Relaxed surfaces of Ba17Hf18N36 (P4mm)

Miller indices refer to the conventional cell with roughly a = 12.4 Å, c = 8.4 Å. A slab's termination, or an adsorbate's site, needn't be the most stable one. Unless it was free, the lattice is the bulk crystal's, which may come from another functional.

A (100) slab (Ba17Hf18N36, net moment 1.5 μB), relaxed in r2SCAN with the first 24 atoms held:
71
Lattice="8.4319 0 0 0 12.3609 0 0 0 26.2096" pbc="T T F"
N 1.504 0 11.989
Hf 3.489 0 12.007
Ba 7.141 0 11.965
N 4.192 2.063 12.024
N 1.5 4.139 12.039
Hf 3.479 4.114 12.014
Ba 7.165 4.125 12.025
N 4.202 6.18 12.022
N 1.5 8.222 12.039
Hf 3.479 8.247 12.014
Ba 7.165 8.236 12.025
N 4.192 10.298 12.024
N 4.182 0 14.08
N 6.898 2.036 14.08
Ba 1.246 2.05 14.08
Hf 4.918 2.055 14.08
N 4.202 4.122 14.08
Ba 1.265 6.18 14.08
Hf 4.903 6.18 14.08
N 6.895 6.18 14.08
N 4.202 8.239 14.08
Ba 1.246 10.311 14.08
Hf 4.918 10.306 14.08
N 6.898 10.325 14.08
N 4.163 2.105 7.929
N 4 6.18 7.925
N 4.163 10.256 7.929
Hf 3.723 0 7.971
Ba 7.215 4.009 7.958
Hf 3.347 4.114 8.012
Hf 3.347 8.247 8.012
Ba 7.215 8.352 7.958
N 1.763 0 8.139
N 1.41 4.07 8.272
N 1.41 8.29 8.272
N 6.859 6.18 9.696
Ba 1.172 1.946 9.836
Ba 1.172 10.414 9.836
Hf 4.938 2.105 9.94
N 4.12 4.134 9.948
Hf 4.872 6.18 9.879
N 4.12 8.227 9.948
Hf 4.938 10.256 9.94
N 4.331 0 9.973
N 6.9 2.345 10.017
Ba 1.216 6.18 9.95
N 6.9 10.016 10.017
Ba 7.159 0 16.102
Ba 7.157 4.12 16.096
Ba 7.157 8.241 16.096
Hf 3.553 0 16.242
N 4.288 2.057 16.182
Hf 3.551 4.116 16.236
N 4.264 6.18 16.185
Hf 3.551 8.244 16.236
N 4.288 10.304 16.182
N 1.553 0 16.385
N 1.551 4.111 16.383
N 1.551 8.25 16.383
N 7.043 2.065 17.83
N 7.038 6.18 17.818
N 7.043 10.296 17.83
Hf 5.117 2.061 18.117
Ba 1.171 6.18 18.141
Hf 5.113 6.18 18.111
Hf 5.117 10.3 18.117
N 4.405 0 18.202
Ba 1.173 2.062 18.152
N 4.404 4.119 18.197
N 4.404 8.242 18.197
Ba 1.173 10.299 18.152

A (100) slab (Ba17Hf18N36, net moment 1.8 μB), relaxed in r2SCAN with the first 23 atoms held:
71
Lattice="8.4319 0 0 0 12.3609 0 0 0 26.1194" pbc="T T F"
N 6.931 2.245 11.836
N 6.931 10.116 11.836
N 4.314 0 11.984
Hf 4.969 2.077 12.004
N 4.192 4.124 12.018
Ba 1.246 6.18 12.03
Hf 4.918 6.18 12.026
N 6.898 6.18 12.044
N 4.192 8.237 12.018
Hf 4.969 10.284 12.004
Ba 1.186 1.951 12.129
Ba 1.186 10.41 12.129
N 1.738 0 14.08
Hf 3.698 0 14.08
N 4.314 2.097 14.08
N 1.504 4.089 14.08
Hf 3.489 4.107 14.08
Ba 7.141 4.065 14.08
N 4.182 6.18 14.08
N 1.504 8.272 14.08
Hf 3.489 8.254 14.08
Ba 7.141 8.296 14.08
N 4.314 10.264 14.08
N 4.38 0 7.91
N 4.394 4.135 7.895
Ba 1.235 6.18 7.943
N 4.394 8.226 7.895
Ba 1.17 2.042 8.005
Hf 5.1 2.05 7.985
Hf 5.084 6.18 7.981
Ba 1.17 10.319 8.005
Hf 5.1 10.311 7.985
N 7.043 6.18 8.21
N 7.023 2.038 8.264
N 7.023 10.323 8.264
N 1.558 4.157 9.697
N 1.558 8.204 9.697
N 1.551 0 9.784
Hf 3.556 0 9.892
N 4.267 2.068 9.914
Hf 3.55 4.118 9.875
N 4.302 6.18 9.919
Hf 3.55 8.243 9.875
N 4.267 10.293 9.914
Ba 7.174 4.131 9.966
Ba 7.174 8.23 9.966
Ba 7.145 0 10.071
Ba 1.138 1.986 16.015
Ba 1.138 10.375 16.015
Ba 1.206 6.18 16.082
N 4.253 0 16.21
Hf 4.898 2.082 16.246
N 4.116 4.126 16.168
Hf 4.843 6.18 16.225
N 4.116 8.235 16.168
Hf 4.898 10.279 16.246
N 6.836 6.18 16.362
N 6.855 2.222 16.566
N 6.855 10.139 16.566
N 1.383 0 17.78
N 1.344 4.104 17.765
N 1.344 8.257 17.765
Hf 3.315 0 18.08
Ba 7.197 0 18.061
Hf 3.269 4.111 18.077
Hf 3.269 8.25 18.077
N 3.964 2.067 18.188
Ba 7.22 4.161 18.205
N 3.958 6.18 18.182
Ba 7.22 8.2 18.205
N 3.964 10.294 18.188
